Relaxed structures: amorphous Si72Ta28 oxynitride with 40% N

A learned potential made each cell by melting and quenching, and set its density. DFT then relaxed only the atoms.

A cell of the glass (N20O30Si20Ta8), relaxed in r2SCAN:
78
Lattice="10.219 0 0 0 10.219 0 0 0 10.219" pbc="T T T"
O 6.257 0.809 0.213
N 9.749 3.435 0.221
Si 9.572 9.078 0.233
N 1.03 9.422 0.224
O 6.514 5.896 0.307
N 3.279 0.353 0.514
O 6.889 3.285 0.87
Ta 5.05 9.798 1.023
O 1.652 5.244 1.074
N 9.082 5.613 1.128
Si 3.198 4.72 1.192
Si 0.184 4.535 1.323
Si 1.89 10.077 1.52
Si 5.777 6.484 1.631
O 8.872 8.31 1.551
O 5.41 8.071 1.654
O 4.32 5.747 1.773
N 1.282 1.254 2.289
O 3.199 3.463 2.26
Si 8.646 6.838 2.251
Ta 6.453 2.243 2.407
N 7.029 6.369 2.844
O 2.278 9.16 2.821
N 5.39 0.414 2.853
N 0.299 3.996 2.972
N 8.003 1.761 3.186
Ta 1.765 2.692 3.281
O 6.124 3.79 3.421
O 9.737 6.6 3.466
Si 9.869 5.094 4.116
Si 6.823 5.154 4.075
N 9.797 9.883 4.172
O 4.918 8.204 4.359
Si 5.341 9.802 4.414
Ta 1.413 9.993 4.4
O 8.343 4.776 4.571
Ta 8.369 0.689 4.728
N 2.019 1.672 4.965
O 0.719 4.938 5.333
N 5.657 5.561 5.284
N 6.833 9.762 5.318
O 4.244 0.347 5.365
Si 4.831 7.065 5.545
O 4.237 3.032 5.686
O 3.225 6.717 5.732
Si 3.437 1.65 5.966
N 1.524 8.99 5.991
O 8.972 1.603 6.243
Si 5.427 4.057 6.283
N 6.847 3.273 6.426
Si 6.818 8.916 6.847
O 8.077 7.876 6.932
Si 0.569 4.856 6.968
Ta 1.992 7.476 6.963
N 5.346 7.978 6.984
Si 8.27 2.862 7.078
O 9.614 3.824 7.26
N 0.277 6.513 7.385
O 3.143 1.344 7.571
O 2.018 4.485 7.632
O 4.733 4.564 7.664
Si 8.976 7.04 8.015
O 2.899 8.97 8.126
O 6.987 10.03 8.052
Si 3.39 4.982 8.432
Si 4.335 7.992 8.383
O 8.217 5.692 8.537
N 3.302 6.672 8.502
N 8.122 2.322 8.747
O 0.809 1.539 8.948
Ta 2.293 0.366 9.034
O 9.242 8.085 9.214
Si 7.45 0.784 9.256
O 5.062 8.802 9.532
Si 9.608 1.945 9.671
O 3.534 4.258 9.894
N 8.869 0.408 10.14
Ta 7.941 4.588 10.104

A cell of the glass (N20O30Si20Ta8), relaxed in r2SCAN:
78
Lattice="10.219 0 0 0 10.219 0 0 0 10.219" pbc="T T T"
O 9.64 4.163 0.308
O 5.69 3.146 0.766
Ta 1.193 4.745 0.812
Si 3.623 6.899 0.777
O 3.107 5.375 0.966
Si 0.352 0.037 1.132
O 2.015 0.354 1.053
O 5.137 7.229 1.252
Si 5.977 8.636 1.45
O 0.078 8.695 1.521
N 4.815 9.985 1.492
N 2.618 7.982 1.636
O 1.597 3.164 1.69
O 0.587 6.14 1.894
Si 3.138 9.625 1.91
Ta 5.6 1.739 2.065
N 7.346 1.239 2.249
Si 1.033 7.644 2.319
N 10.21 1.001 2.455
O 3.705 1.991 2.807
N 6.981 8.555 2.788
Ta 1.858 1.754 3.037
Si 8.731 1.338 3.263
N 2.519 9.988 3.487
O 5.956 2.901 3.667
O 8.989 2.928 3.7
N 0.943 7.7 4.068
O 3.603 7.64 4.332
Ta 7.356 8.771 4.546
Si 2.336 8.674 4.554
N 8.485 0.405 4.724
N 1.368 2.747 4.697
O 10.125 5.121 4.707
O 4.699 5.211 4.696
Si 9.984 3.502 4.828
Si 4.572 6.74 5.215
Si 10.198 6.719 5.165
Ta 5.628 3.658 5.258
N 8.612 7.326 5.399
N 6.055 7.422 5.45
O 6.25 10.118 5.617
O 4.011 2.892 5.893
Si 7.492 0.847 6.049
Si 2.382 2.915 6.115
N 7.059 4.866 6.152
N 2.425 9.098 6.201
O 9.33 3.057 6.263
Si 7.292 6.577 6.265
O 6.944 2.396 6.369
O 0.729 6.613 6.649
O 3.786 6.571 6.748
O 2.133 1.596 7.032
N 2.028 4.331 6.978
Si 8.072 3.818 7.101
Si 1.745 0.062 7.207
O 0.161 10.127 7.33
Si 0.656 5.259 7.601
N 7.878 0.25 7.777
O 7.131 7.082 7.843
Ta 3.505 8.358 7.805
O 5.12 9.252 7.773
N 9.262 4.907 7.908
Ta 3.28 5.285 8.287
Si 9.356 9.855 8.524
O 2.441 9.69 8.603
O 4.642 4.075 8.728
N 7.385 3.641 8.791
Ta 6.321 10.143 8.846
O 9.195 8.274 8.87
O 5.528 1.606 9.021
N 1.482 5.38 9.135
N 3.606 7.071 9.243
Si 7.806 7.505 9.255
Si 5.868 3.172 9.385
Si 8.568 4.722 9.459
O 9.846 0.351 9.91
O 8.015 6.142 10.096
N 6.854 8.747 10.102

A cell of the glass (N20O30Si20Ta8), relaxed in r2SCAN:
78
Lattice="10.219 0 0 0 10.219 0 0 0 10.219" pbc="T T T"
Si 3.702 9.849 0.162
Ta 4.27 3.799 0.269
Si 0.565 10.079 0.477
Si 8.454 4.234 0.73
O 2.19 10.114 0.702
N 2.331 3.471 0.769
N 10.162 4.545 0.772
O 5.577 2.491 0.912
Ta 3.897 6.67 1.412
N 4.706 0.023 1.559
N 9.75 9.955 1.733
Si 1.324 4.515 1.855
O 4.87 4.798 2.003
Si 5.75 1.33 2.099
N 2.223 5.972 2.096
O 7.237 0.707 2.322
N 7.642 4.293 2.269
O 5.139 7.574 2.539
O 2.925 8.419 2.578
Si 4.452 9.055 2.732
Si 8.388 9.754 2.658
O 7.488 8.319 2.751
Si 6.002 4.062 2.979
O 10.12 6.735 3.08
N 0.554 3.909 3.235
N 5.428 2.427 3.43
Ta 9.034 5.152 3.478
Ta 1.559 7.435 3.551
O 4.708 9.78 4.127
Si 7.633 8.021 4.387
N 8.657 9.475 4.429
O 1.042 9.008 4.474
Si 0.212 3.023 4.646
N 5.797 4.555 4.625
O 0.134 1.384 4.696
N 8.046 6.328 4.698
N 8.944 3.863 4.973
O 2.369 6.524 4.992
Si 5.187 2.972 5.098
Si 10.099 10.021 5.13
N 6.31 8.196 5.565
Si 4.935 9.184 5.61
O 1.363 3.501 5.683
Ta 7.363 4.658 5.903
O 3.524 8.545 6.087
N 3.937 2.665 6.246
O 6.38 2.708 6.226
Si 2.646 7.237 6.456
O 5.237 0.191 6.594
Si 2.335 2.829 6.751
N 10.208 9.773 6.854
O 1.864 1.316 7.099
O 1.178 7.406 7.065
Si 6.701 7.725 7.177
N 6.925 6.078 7.298
O 9.461 1.952 7.565
O 3.474 6.476 7.614
N 8.078 4.008 7.706
O 8.034 8.48 7.707
Si 0.454 0.887 7.78
Ta 5.149 1.645 7.758
Ta 9.909 8.131 8.007
O 1.793 3.593 8.193
O 5.492 7.995 8.238
Si 8.2 2.528 8.396
O 6.901 1.577 8.514
Si 8 5.49 8.462
O 9.387 6.333 8.464
O 4.55 3.228 8.773
Si 4.312 7.072 8.895
O 4.185 0.55 9.1
N 0.611 1.195 9.515
O 0.291 8.824 9.595
Ta 0.827 3.127 9.725
O 8.709 2.855 9.979
O 7.595 5.27 10.032
N 4.446 5.701 9.954
N 3.725 8.103 10.148

A cell of the glass (N20O30Si20Ta8), relaxed in r2SCAN:
78
Lattice="10.219 0 0 0 10.219 0 0 0 10.219" pbc="T T T"
O 4.643 3.063 0.046
Ta 6.148 6.785 0.004
N 7.292 5.118 0.101
Si 5.679 10.074 0.08
N 4.052 0.412 0.237
O 1.234 0.124 0.53
O 9.978 2.826 0.748
N 6.025 8.594 0.85
Si 9.936 9.944 0.911
O 6.254 1.117 0.976
Si 4.739 1.79 1.059
O 1.486 4.825 1.235
O 9.97 8.348 1.226
Ta 0.748 6.685 1.323
O 9.317 5.806 1.93
O 6.5 6.604 2.142
N 9.335 0.709 2.202
Si 10.036 2.3 2.31
Ta 7.659 4.949 2.281
O 2.091 7.325 2.412
O 6.452 3.434 2.467
Si 6.291 8.251 2.502
N 4.36 1.894 2.715
N 1.32 2.369 2.971
O 7.681 8.864 3.034
O 9.073 3.445 3.189
Si 8.248 0.135 3.374
Si 5.854 2.261 3.463
O 5.068 8.609 3.496
O 6.969 1.109 3.576
N 2.173 9.813 3.612
Ta 2.652 1.385 3.733
Si 1.896 8.205 3.814
N 7.448 5.114 4.245
O 0.448 7.592 4.32
Si 8.834 4.151 4.742
N 8.963 0.191 4.906
O 3.004 7.518 4.862
Si 4.527 8.209 5.008
O 5.618 2.586 5.063
O 9.9 5.273 5.194
O 3.034 2.253 5.447
N 5.712 7.144 5.551
Si 10.181 6.813 5.673
Ta 6.199 5.445 5.76
O 4.487 4.606 5.946
Si 8.592 1.44 5.972
Si 4.331 2.982 6.026
N 8.558 3.043 5.951
O 4.054 9.326 6.086
N 8.751 7.769 6.279
Si 9.429 9.396 6.266
N 0.871 9.381 6.414
N 1.052 6.755 6.975
Ta 2.427 8.555 7.004
N 8.629 0.412 7.297
N 7.442 5.426 7.36
O 4.496 2.647 7.621
Si 7.97 7.083 7.659
O 3.535 7.12 7.904
Si 0.394 6.342 8.451
O 6.692 7.565 8.59
O 2.522 9.609 8.571
Si 7.969 0.72 8.822
Ta 8.14 4.239 8.784
N 10.048 4.653 8.787
O 9.159 7.053 8.796
O 6.479 0.054 8.894
O 7.853 2.377 8.908
N 2.801 4.541 8.918
Si 3.643 3.079 8.952
Si 3.08 6.194 9.116
N 2.257 2.125 9.37
N 1.507 6.774 9.696
Si 2.48 0.464 9.769
O 8.922 10.217 9.89
Ta 1.167 3.742 9.968
O 4.368 6.304 10.177

A cell of the glass (N20O30Si20Ta8), relaxed in r2SCAN:
78
Lattice="10.219 0 0 0 10.219 0 0 0 10.219" pbc="T T T"
Ta 0.59 7.58 0.149
Si 9.942 1.366 0.245
O 5.052 6.2 0.166
Ta 7.578 9.229 0.205
Si 3.522 9.498 0.195
O 2.055 8.77 0.33
O 6.135 0.227 0.503
N 0.556 5.622 0.74
O 4.943 2.709 1.027
N 9.393 8.321 1.207
N 6.923 7.726 1.528
Si 5.593 6.674 1.655
O 4.067 9.637 1.71
O 10.03 1.278 1.847
O 6.154 5.259 2.322
Si 8.385 7.581 2.434
Si 4.277 2.872 2.497
Si 0.468 5.442 2.585
N 4.364 7.213 2.744
O 2.914 1.959 2.806
N 8.163 3.176 2.948
N 8.983 5.998 2.936
Si 9.657 2.438 2.952
N 0.63 3.699 2.967
N 3.465 4.288 3.043
Si 4.167 8.934 3.183
N 1.654 6.302 3.37
O 5.43 2.333 3.497
Ta 7.523 4.766 3.497
Si 3.299 5.979 3.494
Si 2.164 3.222 3.587
O 8.049 8.448 3.8
N 2.748 9.166 4.072
N 5.534 9.789 4.109
O 9.782 1.488 4.297
Si 5.609 1.231 4.661
Si 6.798 8.819 4.83
O 4.016 5.904 5.031
O 7.109 1.536 5.251
N 1.967 2.749 5.288
O 6.033 7.511 5.343
N 6.733 5.007 5.47
Ta 1.79 9.068 5.603
Ta 8.83 0.844 5.767
O 4.523 1.657 5.84
O 9.43 4.468 5.808
Si 5.41 6.123 5.848
O 10.12 9.498 6.039
N 7.642 9.441 6.194
Si 2.976 1.775 6.275
O 2.481 0.267 6.598
Ta 0.755 3.73 6.641
Si 8.036 5.013 6.558
O 2.053 5.095 6.573
O 2.339 7.617 6.592
O 8.436 6.573 6.867
N 9.38 2.04 7.184
Si 2.939 6.262 7.229
N 4.68 6.291 7.449
Ta 8.612 8.296 7.487
O 2.49 2.461 7.755
O 7.813 4.203 7.938
O 0.488 4.445 8.379
O 0.016 7.947 8.641
Ta 8.213 2.478 8.741
N 7.331 8.328 8.829
O 2.748 6.447 8.888
O 6.315 2.158 9.058
Si 4.366 6.881 9.095
Si 2.388 1.918 9.36
O 4.36 8.488 9.422
N 8.646 0.581 9.714
N 3.724 0.911 9.737
O 1.095 0.989 9.659
Si 0.622 4.184 9.993
N 9.525 3.031 10.109
Si 5.31 1.526 10.184
O 2.037 3.32 10.151

A cell of the glass (N20O30Si20Ta8), relaxed in r2SCAN:
78
Lattice="10.219 0 0 0 10.219 0 0 0 10.219" pbc="T T T"
N 0.3 8.562 0.185
O 6.662 2.085 0.3
Ta 3.432 9.625 0.332
N 5.728 9.662 0.375
Si 6.873 3.657 0.714
N 7.782 8.461 1.036
O 0.549 3.803 1.085
N 9.899 0.73 1.238
O 3.76 5.836 1.244
N 9.816 6.427 1.53
Si 9.423 8.051 1.502
O 8.151 3.946 1.631
O 5.601 4.083 1.627
Si 6.761 9.545 1.968
N 3.064 9.633 2.121
Ta 9.696 4.865 2.385
Si 4.55 5.016 2.386
Si 9.313 0.345 2.738
N 7.584 0.609 2.794
O 4.987 1.509 3.142
N 9.421 8.767 3.112
O 5.673 9.06 3.06
O 3.525 4.164 3.286
O 5.163 6.107 3.469
O 0.963 4.63 3.653
Ta 4.053 10.096 3.65
O 9.875 1.361 3.925
Ta 6.596 1.75 4.141
N 8.713 5.928 4.169
Si 2.366 4.464 4.383
N 7.071 3.496 4.504
Si 9.18 7.64 4.513
O 2.725 0.751 4.698
O 4.041 8.59 4.982
Ta 4.493 6.822 5.073
O 0.502 7.58 5.115
Si 8.203 4.625 5.178
N 2.758 5.95 5.288
Si 9.645 1.87 5.444
O 2.431 3.254 5.442
O 5.523 0.959 5.585
O 9.357 3.46 5.595
Si 2.308 1.72 5.915
N 8.166 8.291 5.895
O 8.314 1.014 5.961
Si 1.375 6.664 6.1
O 0.741 1.476 6.328
N 5.722 6.515 6.541
O 0.521 5.392 6.641
N 7.974 5.409 6.912
Si 7.316 7.157 6.861
Si 5.121 1.596 7.048
N 5.451 3.248 7.204
N 3.35 1.412 7.264
O 1.758 7.567 7.42
Ta 7.925 9.93 7.439
Si 9.531 5.298 7.731
Ta 5.894 4.837 7.917
N 6.266 0.72 8.094
N 7.246 8.214 8.301
O 9.685 6.672 8.587
O 9.288 0.11 8.679
O 9.813 4.059 8.743
O 4.293 5.391 8.835
Si 2.758 1.617 8.865
O 1.91 2.937 9.132
Ta 1.206 7.257 9.24
O 1.753 0.347 9.487
O 6.885 4.462 9.51
O 1.623 5.483 9.625
Si 5.76 0.995 9.746
N 4.08 1.243 9.836
Si 0.884 4.018 9.771
N 3.201 7.848 9.788
Si 6.701 8.234 9.945
Si 4.196 6.482 10.043
Si 0.105 0.013 10.077
O 5.752 6.961 10.198
